Relaxed point defects in SK2 (Pnma)

Each is one defect in a periodic cell, named by the atoms that it adds and removes. Nearby atoms may have rearranged, and its site needn't be the most stable one. Unless it was free, the lattice is the bulk crystal's, which may come from another functional.

P in place of one S atom (K32PS15, charge +1), relaxed in r2SCAN+rVV10:
48
Lattice="-7.836 0 9.4528 -7.836 0 -9.4528 -7.836 -9.6617 0" pbc="T T T"
K -10.609 -3.697 -8.825
P -14.268 -8.452 -8.056
K -8.081 -1.582 -7.868
S -16.023 -8.454 -6.611
K -12.032 -5.759 -6.297
S -9.835 -3.464 -5.799
K -13.447 -8.453 -5.101
K -16.711 -6.316 -4.212
K -8.877 -0.931 -4.21
K -9.079 -5.952 -4.077
S -13.705 -5.903 -3.496
S -5.869 -1.345 -3.496
K -11.53 -3.447 -3.032
K -19.54 -8.454 -2.821
K -11.334 -8.454 -2.76
K -15.519 -3.825 -1.684
K -7.682 -3.419 -1.682
K -15.456 -8.453 -1.492
S -17.789 -6.187 -1.12
S -9.754 -5.962 -1.111
S -9.953 -1.057 -1.12
K -12.814 -6.073 -0.637
K -5.394 -5.981 -0.637
K -13.231 -1.264 -0.637
K -4.977 -1.173 -0.637
K -10.612 -3.547 0.629
K -10.315 -8.452 0.681
K -18.823 -8.453 0.814
S -13.724 -3.763 1.122
S -5.885 -3.483 1.123
S -13.544 -8.454 1.21
K -15.941 -6.132 1.623
K -8.081 -5.662 1.585
K -8.104 -1.113 1.623
K -12.161 -5.915 2.967
K -4.324 -1.328 2.967
K -12.034 -1.486 3.156
S -17.84 -8.454 3.717
S -9.835 -3.781 3.654
K -14.674 -8.455 4.062
K -14.573 -3.648 4.11
K -6.736 -3.598 4.11
K -9.078 -1.293 5.376
S -13.74 -6.109 5.767
S -5.903 -1.139 5.767
K -11.529 -3.801 6.421
K -15.557 -8.453 7.692
S -9.752 -1.279 8.341

P in place of one S atom (K32PS15, charge +3), relaxed in r2SCAN+rVV10:
48
Lattice="-7.836 0 9.4528 -7.836 0 -9.4528 -7.836 -9.6617 0" pbc="T T T"
K -10.725 -3.862 -8.869
K -8.371 -1.413 -7.686
K -11.769 -6.146 -6.369
S -17.49 -8.45 -5.94
S -9.829 -3.604 -5.882
K -14.451 -8.452 -5.39
K -8.996 -5.832 -3.994
K -17.085 -6.074 -3.934
K -9.238 -1.171 -3.947
S -13.921 -6.098 -3.492
S -6.083 -1.154 -3.507
K -19.541 -8.447 -3.369
K -11.701 -3.777 -3.182
K -11.76 -8.456 -2.832
K -7.516 -3.687 -1.753
K -15.352 -3.539 -1.759
K -15.371 -8.445 -1.714
S -9.794 -5.893 -1.031
S -1.979 -1.34 -1.019
S -18.022 -6.693 -0.806
K -13.371 -0.979 -0.824
S -10.177 -0.518 -0.823
K -12.907 -5.948 -0.581
K -5.102 -1.273 -0.576
P -19.189 -8.441 -0.246
K -10.622 -8.443 0.615
K -10.673 -3.351 0.582
S -5.926 -3.847 1.023
S -13.728 -3.368 1.013
S -13.741 -8.434 1.101
K -16.791 -8.452 1.436
K -8.38 -5.826 1.771
K -15.676 -5.58 1.839
K -7.825 -1.633 1.963
K -11.965 -6.007 2.992
K -4.119 -1.221 2.993
K -11.79 -1.121 3.101
S -9.835 -3.648 3.589
K -6.618 -3.848 4.027
K -14.453 -3.422 4.019
K -14.488 -8.441 4.084
S -17.681 -8.461 4.241
K -9.016 -1.418 5.479
S -5.895 -1.331 5.638
S -13.713 -5.915 5.663
K -11.703 -3.473 6.287
K -16.017 -8.452 7.229
K -13.401 -6.257 8.655

P in place of one S atom (K32PS15, charge +2, atomic moments summing to 0.5 μB), relaxed in r2SCAN+rVV10:
48
Lattice="-7.836 0 9.4528 -7.836 0 -9.4528 -7.836 -9.6617 0" pbc="T T T"
K -10.647 -3.619 -8.861
K -8.236 -1.353 -7.73
K -12.074 -5.549 -6.274
S -17.537 -8.45 -5.905
S -9.745 -3.57 -5.86
K -14.387 -8.418 -5.361
K -9.228 -6.056 -4.102
K -16.778 -6.026 -4.073
K -8.89 -1.209 -4.101
S -5.807 -1.231 -3.667
S -13.704 -5.969 -3.598
K -19.288 -8.453 -3.119
K -11.557 -3.506 -3.019
K -11.678 -8.422 -2.938
K -15.32 -8.449 -1.975
K -7.601 -3.792 -1.706
K -15.437 -3.476 -1.704
S -17.626 -5.984 -1.183
S -9.725 -1.337 -1.216
S -9.837 -6.14 -1.078
S -2.018 -1.14 -1.078
K -5.201 -1.271 -0.681
K -13.015 -5.979 -0.641
K -12.758 -1.043 -0.602
K -17.302 -8.507 0.482
K -10.622 -3.664 0.584
K -10.814 -8.466 0.683
S -14.034 -8.46 0.998
S -5.894 -3.747 1.074
S -13.721 -3.486 1.067
K -15.885 -5.694 1.528
K -8.03 -1.567 1.541
K -8.214 -5.917 1.741
P -20.082 -8.402 1.842
K -11.948 -6.025 3.138
K -12.028 -1.654 3.097
K -4.115 -1.222 3.135
S -18.557 -8.409 3.326
S -9.756 -3.672 3.593
K -14.469 -8.455 3.989
K -14.5 -3.682 4.104
K -6.691 -3.548 4.115
K -9.264 -1.177 5.353
S -13.839 -6.136 5.861
S -6.012 -1.106 5.867
K -11.563 -3.728 6.439
K -15.572 -8.472 7.666
K -12.83 -6.214 8.865

P in place of one S atom (K64PS31, charge -1), relaxed in r2SCAN+rVV10:
96
Lattice="7.836 -9.6617 9.4528 -7.836 -9.6617 9.4528 7.836 -9.6617 -9.4528" pbc="T T T"
K 7.666 -10.906 -7.85
S 5.865 -13.3 -5.767
S 5.689 -8.453 -5.67
K 9.019 -13.238 -5.42
K 6.62 -10.874 -4.018
K 4.113 -13.295 -3.033
K 4.079 -8.454 -2.976
K 8.048 -13.257 -1.65
S 5.943 -15.672 -1.062
S 5.878 -10.867 -1.024
K 2.77 -15.661 -0.678
K 10.549 -15.693 -0.691
K 2.746 -10.848 -0.675
K 2.747 -6.059 -0.675
K 5.145 -18.116 0.714
K 13.049 -18.116 0.742
K 5.08 -13.308 0.73
K 5.089 -8.454 0.734
P 1.962 -18.115 1.099
S 9.832 -18.116 1.056
S 9.791 -13.277 1.089
S 1.942 -13.2 1.069
S 1.944 -8.453 1.082
S 1.943 -3.707 1.069
K -0.171 -15.663 1.605
K 7.633 -20.506 1.693
K 7.633 -15.725 1.694
K -0.205 -10.863 1.7
K 7.633 -10.873 1.701
K -0.203 -6.044 1.699
K 11.546 -20.551 3.075
K 3.681 -20.413 3.078
K 3.68 -15.818 3.078
K 11.546 -15.68 3.075
K 3.707 -10.886 3.072
K 3.707 -6.022 3.072
S 5.87 -22.949 3.688
S 6.011 -18.115 3.709
S -1.972 -13.269 3.686
S 5.87 -13.281 3.688
S -1.98 -8.454 3.696
S 5.868 -8.454 3.689
K 9 -22.933 4.044
K 1.183 -13.331 4.032
K 9.001 -13.297 4.045
K 1.171 -8.454 4.046
K 1.005 -18.116 4.067
K 9.14 -18.116 4.053
K -1.216 -15.693 5.435
K -1.172 -10.865 5.43
K 6.665 -10.867 5.439
K -1.172 -6.043 5.429
K 6.669 -20.544 5.451
K 6.668 -15.685 5.452
S 9.796 -20.551 5.827
S 9.796 -15.68 5.827
S 1.961 -10.88 5.778
S 1.961 -6.028 5.778
S 1.931 -20.521 5.856
S 1.931 -15.71 5.855
K 4.093 -18.115 6.345
K 4.11 -22.932 6.4
K -3.723 -13.274 6.42
K 4.109 -13.298 6.401
K 4.12 -8.455 6.438
K -3.759 -8.454 6.518
K 8.037 -22.947 7.806
K 0.197 -18.115 7.805
K 8.007 -18.116 7.803
K 0.212 -13.313 7.801
K 8.039 -13.281 7.805
K 0.213 -8.454 7.795
S 5.818 -25.321 8.368
S 5.875 -20.518 8.424
S -1.957 -15.702 8.43
S 5.875 -15.712 8.424
S -1.893 -10.898 8.391
S 5.818 -10.91 8.368
K 2.747 -20.522 8.798
K 2.746 -15.708 8.798
K -5.066 -10.906 8.775
K 2.713 -10.876 8.762
K 5.09 -22.938 10.17
K 5.089 -18.116 10.182
K -2.756 -13.262 10.183
K 5.09 -13.293 10.169
S 1.955 -13.292 10.54
S 1.947 -18.115 10.555
K -0.203 -15.694 11.155
K 3.712 -20.531 12.552
K 3.712 -15.701 12.552
K 1.183 -18.116 13.524
K -1.171 -15.701 14.892
S 1.962 -20.561 15.228
S 1.962 -15.67 15.228
K 0.21 -18.114 17.264

P in place of one S atom (K64PS31, atomic moments summing to 0.4 μB), relaxed in r2SCAN+rVV10:
96
Lattice="7.836 -9.6617 9.4528 -7.836 -9.6617 9.4528 7.836 -9.6617 -9.4528" pbc="T T T"
K 7.624 -10.969 -7.757
S 5.874 -13.289 -5.786
S 5.876 -8.452 -5.792
K 9.023 -13.297 -5.409
K 6.654 -10.88 -4.025
K 4.118 -13.281 -3.064
K 4.122 -8.452 -3.067
K 8.035 -13.288 -1.659
S 5.878 -10.868 -1.057
S 5.874 -15.698 -1.05
K 10.589 -15.701 -0.691
K 2.724 -15.614 -0.729
K 2.74 -10.844 -0.695
K 2.738 -6.06 -0.695
K 5.096 -18.114 0.685
K 12.959 -18.116 0.685
K 5.081 -13.283 0.712
K 5.097 -8.452 0.704
P 1.96 -18.115 1.113
S 9.802 -18.113 1.059
S 9.796 -13.29 1.063
S 1.942 -13.229 1.066
S 1.953 -8.451 1.072
S 1.94 -3.674 1.065
K 7.638 -20.53 1.676
K 7.638 -15.698 1.674
K -0.212 -15.595 1.694
K 7.641 -10.871 1.674
K -0.201 -10.847 1.678
K -0.202 -6.056 1.679
K 3.703 -20.559 3.103
K 11.552 -20.526 3.051
K 3.705 -15.67 3.106
K 11.551 -15.701 3.053
K 3.71 -10.861 3.062
K 3.709 -6.042 3.063
S 5.876 -22.947 3.673
S 5.87 -18.113 3.66
S -1.962 -13.278 3.665
S 5.876 -13.282 3.675
S -1.971 -8.452 3.671
S 5.879 -8.452 3.675
K 9.016 -22.937 4.026
K 9.018 -18.115 4.029
K 1.187 -13.27 4.044
K 9.016 -13.292 4.025
K 1.176 -8.454 4.039
K 1.142 -18.114 4.159
K 6.655 -20.523 5.425
K -1.183 -15.686 5.429
K 6.657 -15.705 5.425
K -1.189 -10.865 5.432
K 6.659 -10.877 5.416
K -1.19 -6.041 5.432
S 1.954 -20.554 5.826
S 9.802 -20.525 5.786
S 1.954 -15.674 5.827
S 9.802 -15.704 5.786
S 1.959 -10.859 5.8
S 1.959 -6.047 5.799
K 4.117 -22.948 6.406
K 4.115 -18.115 6.409
K -3.718 -13.285 6.388
K 4.116 -13.278 6.407
K -3.748 -8.452 6.417
K 4.116 -8.451 6.4
K 8.035 -22.914 7.78
K 0.199 -18.113 7.811
K 8.031 -18.114 7.789
K 0.199 -13.278 7.795
K 8.033 -13.312 7.779
K 0.209 -8.452 7.79
S 5.901 -25.348 8.393
S 5.876 -20.523 8.398
S -1.96 -15.698 8.395
S 5.877 -15.705 8.398
S -1.963 -10.868 8.402
S 5.901 -10.879 8.393
K -5.113 -10.953 8.722
K 2.739 -20.535 8.769
K 2.741 -15.694 8.77
K 2.754 -10.865 8.763
K 5.094 -22.936 10.146
K 5.091 -18.114 10.147
K 5.095 -13.292 10.147
K -2.755 -13.283 10.163
S 1.959 -18.114 10.514
S 1.96 -13.277 10.516
K -0.197 -15.695 11.123
K 3.715 -20.53 12.514
K 3.714 -15.697 12.515
K 1.189 -18.115 13.471
K -1.177 -15.689 14.869
S 1.954 -20.541 15.216
S 1.954 -15.688 15.217
K 0.204 -18.113 17.152
